Relaxed surfaces of HfMoC2 (R-3m)

Miller indices refer to the conventional cell with roughly a = 3.2 Å, c = 15.5 Å. A slab's termination, or an adsorbate's site, needn't be the most stable one. Unless it was free, the lattice is the bulk crystal's, which may come from another functional.

A (10-14) slab (14 C, 7 Hf and 7 Mo atoms), relaxed in r2SCAN with the first 12 atoms held:
28
Lattice="3.1657 0 0 0 6.3541 0 0 0 28.5184" pbc="T T F"
C 0 0.056 11.985
Mo 1.583 1.6 12.017
C 0 3.143 12.048
Hf 1.583 4.777 12.017
C 1.583 1.634 14.227
Hf 0 0 14.259
Mo 0 3.177 14.259
C 1.583 4.72 14.291
Hf 1.583 1.577 16.502
C 0 3.211 16.47
Mo 1.583 4.754 16.502
C 0 6.298 16.533
C 0 3.283 7.498
C 0 6.303 7.5
Hf 1.583 1.606 7.554
Mo 1.583 4.821 7.757
C 1.583 1.55 9.746
C 1.583 4.806 9.735
Mo 0 0.052 9.808
Hf 0 3.129 9.823
Hf 0 3.225 18.696
Mo 0 6.302 18.71
C 1.583 1.548 18.784
C 1.583 4.804 18.773
Mo 1.583 1.533 20.761
C 0 0.051 21.018
C 0 3.071 21.02
Hf 1.583 4.748 20.965
